Relaxed structures: Pnma SrHfO3(010) on C2/m AlNbO4(001)

2 cells of SrHfO3(010) on 3 of AlNbO4(001), with [101] along [1-30]; the film is strained by +4.8% and −2.2% in the plane and −0.4% along its normal. The learned potential PET-MAD placed the film on the substrate, for up to three pairs of terminations. DFT then relaxed up to 6 Å on each side of the interface, with the rest of the substrate held and the rest of the film rigid, and the same atoms of each slab alone.

The interface (18 Al, 20 Hf, 18 Nb, 132 O and 20 Sr atoms), relaxed in r2SCAN+rVV10:
208
Lattice="-5.6323 -6.0536 0 5.6323 -6.0536 0 0 0 50.4" pbc="T T F"
O -1.879 -10.065 6.605
O 1.876 -10.065 6.605
O -0.001 -4.011 6.605
O -3.755 -7.833 6.738
O 0 -7.834 6.738
O 3.755 -7.834 6.738
O -1.877 -6.278 6.861
O 1.878 -6.278 6.861
O 0 -0.225 6.861
Al -1.877 -8.267 6.985
Al 1.878 -8.267 6.985
Al 0.001 -2.213 6.985
Nb -3.755 -5.75 7.252
Nb -0.001 -5.75 7.252
Nb 3.754 -5.75 7.252
O -1.879 -8.369 8.775
O 1.876 -8.369 8.775
O -0.001 -2.315 8.775
O -3.756 -5.618 9.04
O -0.001 -5.618 9.04
O 3.754 -5.618 9.04
Nb -1.88 -8.224 10.558
Nb 1.875 -8.224 10.558
Nb -0.003 -2.171 10.558
O -3.756 -7.699 10.756
O -0.002 -7.699 10.756
O 3.753 -7.699 10.756
Al -3.755 -5.762 10.891
Al 0 -5.762 10.891
Al 3.755 -5.762 10.891
O -1.879 -9.992 11.146
O 1.876 -9.992 11.146
O -1.877 -6.107 11.114
O 1.878 -6.106 11.114
O -0.001 -3.939 11.146
O 0.001 -0.053 11.114
O -1.877 -8.058 12.84
O 1.877 -8.058 12.84
O 0 -2.005 12.84
O -3.755 -5.881 12.872
O 0 -5.881 12.872
O 3.755 -5.881 12.872
Al -1.877 -6.231 13.082
Al 1.877 -6.231 13.082
Al 0 -0.178 13.082
O 0 -10.35 13.25
O -1.877 -4.296 13.25
O 1.877 -4.296 13.25
Nb -1.877 -9.824 13.457
Nb 1.877 -9.824 13.457
Nb 0 -3.77 13.457
O -1.877 -6.386 14.908
O 1.877 -6.386 14.908
O 0 -0.332 14.908
O -1.877 -9.683 15.244
O 1.877 -9.683 15.244
O 0 -3.629 15.244
Nb -1.877 -6.245 16.696
Nb 1.877 -6.245 16.696
Nb 0 -0.191 16.696
O -3.755 -5.719 16.902
O 0 -5.719 16.902
O 3.755 -5.719 16.902
Al -1.877 -9.837 17.07
Al 1.877 -9.837 17.07
Al 0 -3.784 17.07
O 0 -10.188 17.281
O -1.877 -8.01 17.312
O 1.877 -8.01 17.312
O -1.877 -4.134 17.281
O 1.877 -4.134 17.281
O 0 -1.957 17.312
O -1.884 -9.935 19.023
O -1.901 -6.089 19.003
O 1.886 -6.085 19.002
O 0.01 -3.891 19
O -0.012 -0.02 19.016
O 1.871 -9.949 19.066
Al -0.021 -10.285 19.226
Al -1.852 -4.26 19.237
Al 1.877 -4.24 19.188
O 1.868 -2.3 19.385
O -0.014 -8.336 19.456
O -1.878 -2.341 19.452
Nb 1.874 -7.842 19.648
Nb -0.001 -1.785 19.634
Nb -1.905 -7.827 19.694
O -0.114 -10.405 21.046
O -1.586 -4.543 21.036
O 1.876 -4.391 20.993
O 1.907 -7.698 21.44
O 0.014 -1.641 21.424
O -2.053 -7.657 21.481
Nb 0.093 -10.388 22.807
O -3.666 -4.87 22.773
Nb -1.808 -4.545 22.798
Nb 1.982 -4.315 22.755
O -1.791 -2.588 23.103
O -1.771 -9.583 23.219
Al 2.298 -7.709 23.269
O 2.587 -5.966 23.32
Al -0.137 -1.751 23.276
O 0.194 -4.279 23.372
O 1.622 -2.318 23.364
Al -2.284 -7.836 23.454
O 5.148 -6.021 23.467
O 0.847 -8.741 23.618
O -1.41 -6.287 23.622
O 2.641 -7.576 25.206
O -0.202 -1.722 25.215
O -2.626 -7.759 25.328
Hf 4.028 -5.979 25.391
O -2.748 -4.452 25.435
Hf 1.317 -3.034 25.641
Hf 1.294 -9.083 25.689
O 2.658 -4.55 25.682
O -0.106 -10.588 25.764
Hf -1.399 -5.997 25.751
O 0 -7.523 26.166
O -0.019 -4.558 26.206
O 4.021 -6.331 27.427
Sr -1.452 -2.915 27.434
Sr -1.554 -8.902 27.531
O 1.742 -9.158 27.638
O -2.037 -6.199 27.643
Sr 1.402 -6.062 27.589
Sr -4.457 -5.913 27.573
O 1.48 -2.591 27.553
O -0.304 -10.394 29.277
O -0.318 -4.311 29.325
O 0.069 -7.365 29.353
O 0.11 -1.246 29.478
Hf 1.28 -9.093 29.623
Hf -1.526 -6.058 29.615
Hf 4.139 -6.068 29.588
Hf 1.261 -2.989 29.612
O 2.526 -4.68 29.685
O 2.862 -7.683 29.873
O -3.129 -4.708 29.944
O -2.732 -7.76 29.954
Sr -1.589 -9.29 31.629
O 0.899 -8.942 31.628
Sr -4.301 -6.262 31.628
Sr 1.331 -6.262 31.628
O -1.156 -5.918 31.628
O 4.476 -5.918 31.628
Sr -1.589 -3.237 31.629
O 0.899 -2.889 31.628
O -2.753 -7.745 33.369
O 2.879 -7.745 33.369
O -3.136 -4.716 33.368
O 2.497 -4.716 33.368
Hf 1.279 -9.069 33.658
Hf -1.537 -6.043 33.657
Hf 4.096 -6.043 33.657
Hf 1.279 -3.015 33.658
O -0.321 -10.393 33.943
O 0.065 -7.364 33.944
O -0.321 -4.339 33.943
O 0.065 -1.31 33.944
O 1.659 -9.194 35.687
Sr -1.486 -8.849 35.687
O -1.918 -6.167 35.686
O 3.715 -6.167 35.686
Sr -4.405 -5.821 35.687
Sr 1.227 -5.821 35.687
O 1.659 -3.14 35.687
Sr -1.486 -2.796 35.687
O -0.319 -10.395 37.428
O 0.066 -7.364 37.429
O -0.319 -4.341 37.428
O 0.066 -1.31 37.429
Hf 1.279 -9.068 37.716
Hf -1.537 -6.043 37.716
Hf 4.096 -6.043 37.716
Hf 1.279 -3.015 37.716
O -2.752 -7.745 38.003
O 2.88 -7.745 38.003
O -3.134 -4.715 38.006
O 2.498 -4.715 38.006
Sr -1.585 -9.318 39.722
O 0.895 -8.94 39.737
Sr -4.303 -6.29 39.721
Sr 1.329 -6.29 39.721
O -1.151 -5.913 39.737
O 4.482 -5.913 39.737
Sr -1.585 -3.264 39.722
O 0.895 -2.886 39.737
O -2.69 -7.806 41.5
O 2.942 -7.806 41.5
O -3.2 -4.779 41.5
O 2.432 -4.779 41.5
Hf 1.268 -9.033 41.809
Hf -1.527 -6.007 41.808
Hf 4.105 -6.007 41.808
Hf 1.268 -2.979 41.809
O -0.387 -10.323 42.059
O 0.13 -7.297 42.063
O -0.388 -4.27 42.059
O 0.13 -1.243 42.063
Sr -1.606 -8.723 43.637
Sr -4.283 -5.696 43.637
Sr 1.35 -5.696 43.637
Sr -1.605 -2.669 43.637
O 1.655 -9.265 43.784
O -1.914 -6.24 43.784
O 3.718 -6.24 43.784
O 1.655 -3.211 43.784

The strained slab of Pnma SrHfO3(010) alone (20 Hf, 60 O and 20 Sr atoms), relaxed in r2SCAN+rVV10:
100
Lattice="-5.6323 -6.0536 0 5.6323 -6.0536 0 0 0 32" pbc="T T F"
O -2.916 -7.577 6.803
O 2.716 -7.577 6.803
O -3.022 -4.551 6.807
O 2.61 -4.551 6.805
Hf 1.315 -9.028 7.052
Hf -1.621 -6.002 7.052
Hf 4.011 -6.002 7.052
Hf 1.316 -2.975 7.052
O -0.196 -10.514 7.236
O -0.11 -7.486 7.236
O -0.196 -4.46 7.237
O -0.11 -1.433 7.237
Sr -1.49 -8.935 8.855
Sr -4.447 -5.908 8.855
Sr 1.185 -5.908 8.855
Sr -1.491 -2.881 8.854
O 1.61 -9.096 8.978
O -1.918 -6.073 8.978
O 3.714 -6.071 8.978
O 1.612 -3.044 8.979
O -0.338 -10.38 10.717
O 0.032 -7.353 10.717
O -0.338 -4.327 10.716
O 0.032 -1.299 10.716
Hf 1.247 -9.069 11.023
Hf -1.553 -6.043 11.023
Hf 4.079 -6.043 11.023
Hf 1.247 -3.016 11.023
O -2.791 -7.71 11.307
O 2.841 -7.711 11.307
O -3.148 -4.683 11.306
O 2.485 -4.683 11.307
Sr -1.614 -9.279 13.033
O 0.874 -8.931 13.032
Sr -4.326 -6.251 13.032
Sr 1.306 -6.251 13.032
O -1.181 -5.906 13.032
O 4.451 -5.906 13.032
Sr -1.614 -3.225 13.033
O 0.874 -2.877 13.032
O -2.778 -7.734 14.773
O 2.854 -7.734 14.773
O -3.161 -4.704 14.773
O 2.471 -4.704 14.773
Hf 1.254 -9.057 15.062
Hf -1.562 -6.032 15.061
Hf 4.071 -6.032 15.061
Hf 1.254 -3.004 15.062
O -0.346 -10.381 15.347
O 0.04 -7.352 15.348
O -0.346 -4.328 15.347
O 0.04 -1.299 15.348
O 1.634 -9.182 17.091
Sr -1.511 -8.838 17.091
O -1.943 -6.155 17.09
O 3.69 -6.155 17.09
Sr -4.43 -5.809 17.091
Sr 1.202 -5.809 17.091
O 1.634 -3.129 17.091
Sr -1.511 -2.784 17.091
O -0.344 -10.383 18.832
O 0.041 -7.352 18.833
O -0.344 -4.33 18.832
O 0.041 -1.299 18.833
Hf 1.254 -9.057 19.12
Hf -1.562 -6.031 19.12
Hf 4.071 -6.031 19.12
Hf 1.254 -3.003 19.12
O -2.777 -7.734 19.407
O 2.855 -7.734 19.407
O -3.159 -4.704 19.41
O 2.473 -4.704 19.41
Sr -1.61 -9.306 21.126
O 0.87 -8.928 21.142
Sr -4.328 -6.279 21.125
Sr 1.304 -6.279 21.125
O -1.175 -5.902 21.142
O 4.457 -5.902 21.142
Sr -1.61 -3.253 21.126
O 0.87 -2.875 21.142
O -2.715 -7.794 22.904
O 2.917 -7.794 22.904
O -3.225 -4.767 22.904
O 2.407 -4.767 22.904
Hf 1.243 -9.021 23.213
Hf -1.552 -5.995 23.212
Hf 4.08 -5.995 23.212
Hf 1.243 -2.968 23.213
O -0.412 -10.312 23.463
O 0.105 -7.285 23.467
O -0.412 -4.258 23.463
O 0.105 -1.232 23.467
Sr -1.63 -8.711 25.041
Sr -4.308 -5.685 25.041
Sr 1.325 -5.685 25.041
Sr -1.631 -2.658 25.041
O 1.63 -9.253 25.188
O -1.939 -6.228 25.188
O 3.693 -6.228 25.188
O 1.63 -3.2 25.188

The interface (18 Al, 20 Hf, 18 Nb, 132 O and 20 Sr atoms), relaxed in r2SCAN+rVV10:
208
Lattice="-5.6323 -6.0536 0 5.6323 -6.0536 0 0 0 50.4" pbc="T T F"
O -1.879 -10.065 6.54
O 1.876 -10.065 6.54
O -0.001 -4.011 6.54
O -3.755 -7.833 6.673
O 0 -7.834 6.673
O 3.755 -7.834 6.673
O -1.877 -6.278 6.796
O 1.878 -6.278 6.796
O 0 -0.225 6.796
Al -1.877 -8.267 6.921
Al 1.878 -8.267 6.921
Al 0.001 -2.213 6.921
Nb -3.755 -5.75 7.187
Nb -0.001 -5.75 7.187
Nb 3.754 -5.75 7.187
O -1.879 -8.369 8.711
O 1.876 -8.369 8.711
O -0.001 -2.315 8.711
O -3.756 -5.618 8.976
O -0.001 -5.618 8.976
O 3.754 -5.618 8.976
Nb -1.88 -8.224 10.493
Nb 1.875 -8.224 10.493
Nb -0.003 -2.171 10.493
O -3.756 -7.699 10.692
O -0.002 -7.699 10.692
O 3.753 -7.699 10.692
Al -3.755 -5.762 10.827
Al 0 -5.762 10.827
Al 3.755 -5.762 10.827
O -1.877 -6.107 11.05
O 1.878 -6.106 11.05
O 0.001 -0.053 11.05
O -1.879 -9.992 11.081
O 1.876 -9.992 11.081
O -0.001 -3.939 11.081
O -1.877 -8.058 12.776
O 1.877 -8.058 12.776
O -3.755 -5.881 12.807
O 0 -5.881 12.807
O 3.755 -5.881 12.807
O 0 -2.005 12.776
Al -1.877 -6.231 13.018
Al 1.877 -6.231 13.018
Al 0 -0.178 13.018
O 0 -10.35 13.186
O -1.877 -4.296 13.186
O 1.877 -4.296 13.186
Nb -1.877 -9.824 13.392
Nb 1.877 -9.824 13.392
Nb 0 -3.77 13.392
O -1.877 -6.386 14.844
O 1.877 -6.386 14.844
O 0 -0.332 14.844
O -1.877 -9.683 15.18
O 1.877 -9.683 15.18
O 0 -3.629 15.18
Nb -1.877 -6.245 16.631
Nb 1.877 -6.245 16.631
Nb 0 -0.191 16.631
O -3.755 -5.719 16.838
O 0 -5.719 16.838
O 3.755 -5.719 16.838
Al -1.877 -9.837 17.006
Al 1.877 -9.837 17.006
Al 0 -3.784 17.006
O 0 -10.188 17.216
O -1.877 -8.01 17.248
O 1.877 -8.01 17.248
O -1.877 -4.134 17.216
O 1.877 -4.134 17.216
O 0 -1.957 17.248
O -1.871 -6.033 18.91
O -1.871 -9.982 18.969
O 1.907 -9.931 18.998
O 1.874 -6.11 18.959
O -0.036 -3.886 18.985
O 0.008 -0.046 18.987
Al 1.853 -4.269 19.12
Al 0.032 -10.318 19.157
O -0.015 -8.383 19.338
Al -1.879 -4.223 19.315
O 1.884 -2.348 19.268
Nb -1.884 -7.842 19.39
O -1.881 -2.286 19.541
Nb 1.854 -7.838 19.699
Nb 0.031 -1.802 19.669
O 1.66 -4.473 20.898
O 0.254 -10.454 20.963
O -2.001 -7.489 21.136
O -1.87 -4.28 21.299
O 0.25 -1.754 21.443
O 1.652 -7.698 21.479
Nb 1.928 -4.4 22.635
Nb 0.017 -10.417 22.712
O 3.794 -4.525 22.708
Al -1.995 -7.509 22.816
Nb -1.836 -4.045 23.119
O -0.478 -8.352 23.252
O 2.244 -2.43 23.343
O -5.135 -6.021 23.374
O 0.189 -3.809 23.385
O 1.787 -9.576 23.465
Al 1.226 -7.774 23.54
O 1.647 -6.024 23.547
O -1.54 -2.136 23.455
Al 0.362 -1.835 23.483
O -1.971 -5.962 23.6
O 1.015 -7.712 25.412
O 0.593 -1.714 25.395
O -1.679 -4.228 25.488
O -1.153 -10.5 25.555
Sr -4.394 -5.024 25.603
Sr -1.646 -8.054 25.658
Sr 0.839 -4.814 25.675
Sr 3.794 -7.781 25.771
O -2.985 -6.418 27.168
O 2.275 -3.368 27.174
O 2.6 -6.282 27.323
O 2.185 -9.429 27.443
Hf 3.912 -4.67 27.446
Hf 1.064 -1.698 27.45
Hf 1.054 -7.699 27.513
Hf -1.823 -4.64 27.499
O -0.221 -6.003 27.619
O -0.586 -8.925 27.835
O 5.462 -6.064 27.758
O -0.536 -3.014 27.827
O 1.43 -7.715 29.535
O -2.15 -4.84 29.537
O 3.556 -4.743 29.539
Sr 1.046 -4.464 29.524
O 1.436 -1.779 29.505
Sr 0.985 -10.469 29.555
Sr -1.725 -7.458 29.562
Sr 3.947 -7.422 29.558
O -0.531 -9.012 31.266
O -0.148 -5.983 31.267
O 5.484 -5.983 31.267
O -0.531 -2.959 31.266
Hf 1.068 -7.685 31.555
Hf -1.748 -4.659 31.556
Hf 3.884 -4.659 31.556
Hf 1.068 -1.631 31.555
O 2.284 -9.389 31.841
O -2.962 -6.364 31.842
O 2.67 -6.364 31.842
O 2.284 -3.335 31.841
O -1.368 -10.588 33.585
Sr -1.8 -7.907 33.585
Sr 3.832 -7.907 33.585
O 0.687 -7.561 33.584
Sr -4.513 -4.879 33.585
Sr 1.119 -4.879 33.585
O -1.368 -4.534 33.585
O 0.687 -1.508 33.584
O 2.286 -9.387 35.325
O -2.962 -6.364 35.327
O 2.671 -6.364 35.327
O 2.286 -3.333 35.325
Hf 1.068 -7.685 35.614
Hf -1.748 -4.66 35.614
Hf 3.884 -4.66 35.614
Hf 1.068 -1.631 35.614
O -0.529 -9.013 35.904
O -0.147 -5.983 35.901
O 5.485 -5.983 35.901
O -0.529 -2.959 35.904
Sr 1.016 -10.491 37.644
O 1.449 -7.81 37.643
Sr -1.696 -7.466 37.643
Sr 3.936 -7.466 37.643
O -2.128 -4.786 37.643
O 3.504 -4.786 37.643
Sr 1.016 -4.438 37.644
O 1.449 -1.757 37.643
O -0.531 -9.012 39.384
O -0.148 -5.983 39.384
O 5.484 -5.983 39.384
O -0.531 -2.959 39.384
Hf 1.077 -7.662 39.654
Hf -1.761 -4.637 39.655
Hf 3.871 -4.637 39.655
Hf 1.077 -1.609 39.654
O 2.274 -9.398 39.954
O -2.953 -6.373 39.956
O 2.679 -6.373 39.956
O 2.274 -3.345 39.954
O 0.724 -7.632 41.696
O -1.4 -4.596 41.696
O 4.232 -4.596 41.696
O 0.724 -1.578 41.696
Sr 1.129 -10.823 41.831
Sr -1.81 -7.797 41.828
Sr 3.822 -7.797 41.828
Sr 1.129 -4.769 41.831
O 2.431 -9.248 43.449
O -3.106 -6.222 43.447
O 2.526 -6.222 43.447
O 2.431 -3.195 43.449
Hf 1.009 -7.712 43.626
Hf -1.689 -4.684 43.626
Hf 3.944 -4.684 43.626
Hf 1.009 -1.658 43.626
O -0.398 -9.15 43.861
O -0.276 -6.122 43.854
O 5.356 -6.122 43.854
O -0.398 -3.096 43.861

The strained slab of Pnma SrHfO3(010) alone (20 Hf, 60 O and 20 Sr atoms), relaxed in r2SCAN+rVV10:
100
Lattice="-5.6323 -6.0536 0 5.6323 -6.0536 0 0 0 32" pbc="T T F"
O -1.383 -10.527 6.814
O 0.692 -7.501 6.814
O -1.383 -4.473 6.814
O 0.692 -1.447 6.814
Sr -1.684 -8.041 6.969
Sr -4.639 -5.015 6.969
Sr 0.994 -5.015 6.969
Sr -1.684 -1.987 6.969
O 2.21 -9.469 8.543
O -2.901 -6.443 8.542
O 2.731 -6.443 8.542
O 2.21 -3.416 8.543
Hf 1.072 -7.73 8.793
Hf -1.764 -4.703 8.793
Hf 3.868 -4.703 8.793
Hf 1.072 -1.676 8.793
O -0.092 -11.983 9.097
O -0.6 -8.955 9.097
O -0.092 -5.929 9.097
O -0.6 -2.901 9.097
Sr 1.011 -10.468 10.881
O 1.446 -7.811 10.854
Sr -1.702 -7.442 10.882
Sr 3.931 -7.442 10.882
O -2.137 -4.787 10.854
O 3.495 -4.787 10.854
Sr 1.011 -4.414 10.881
O 1.446 -1.758 10.854
O -0.536 -9.016 12.592
O -0.154 -5.987 12.592
O 5.479 -5.987 12.592
O -0.536 -2.962 12.592
Hf 1.063 -7.689 12.881
Hf -1.753 -4.663 12.881
Hf 3.879 -4.663 12.881
Hf 1.063 -1.635 12.881
O 2.279 -9.393 13.166
O -2.968 -6.368 13.168
O 2.665 -6.368 13.168
O 2.278 -3.339 13.166
O -1.373 -10.591 14.91
Sr -1.805 -7.911 14.911
Sr 3.827 -7.911 14.911
O 0.682 -7.565 14.91
Sr -4.518 -4.883 14.911
Sr 1.114 -4.883 14.911
O -1.373 -4.538 14.91
O 0.682 -1.512 14.91
O 2.281 -9.391 16.651
O -2.967 -6.368 16.652
O 2.666 -6.368 16.652
O 2.281 -3.337 16.651
Hf 1.063 -7.689 16.94
Hf -1.753 -4.664 16.94
Hf 3.879 -4.664 16.94
Hf 1.063 -1.635 16.94
O -0.534 -9.017 17.229
O -0.153 -5.987 17.227
O 5.48 -5.987 17.227
O -0.534 -2.963 17.229
Sr 1.011 -10.495 18.97
O 1.444 -7.814 18.969
Sr -1.701 -7.47 18.969
Sr 3.931 -7.47 18.969
O -2.134 -4.79 18.969
O 3.499 -4.79 18.969
Sr 1.011 -4.442 18.97
O 1.444 -1.76 18.969
O -0.536 -9.016 20.71
O -0.154 -5.987 20.71
O 5.479 -5.987 20.71
O -0.536 -2.962 20.71
Hf 1.072 -7.667 20.98
Hf -1.766 -4.641 20.981
Hf 3.866 -4.641 20.981
Hf 1.072 -1.613 20.98
O 2.269 -9.402 21.28
O -2.958 -6.377 21.282
O 2.674 -6.377 21.282
O 2.269 -3.349 21.28
O 0.719 -7.636 23.022
O -1.406 -4.6 23.022
O 4.227 -4.6 23.022
O 0.719 -1.582 23.022
Sr 1.124 -10.827 23.156
Sr -1.815 -7.801 23.154
Sr 3.817 -7.801 23.154
Sr 1.124 -4.773 23.156
O 2.426 -9.252 24.774
O -3.111 -6.226 24.773
O 2.521 -6.226 24.773
O 2.426 -3.199 24.774
Hf 1.004 -7.716 24.952
Hf -1.694 -4.688 24.952
Hf 3.939 -4.688 24.952
Hf 1.004 -1.662 24.952
O -0.403 -9.154 25.187
O -0.281 -6.126 25.18
O 5.351 -6.126 25.18
O -0.403 -3.1 25.187
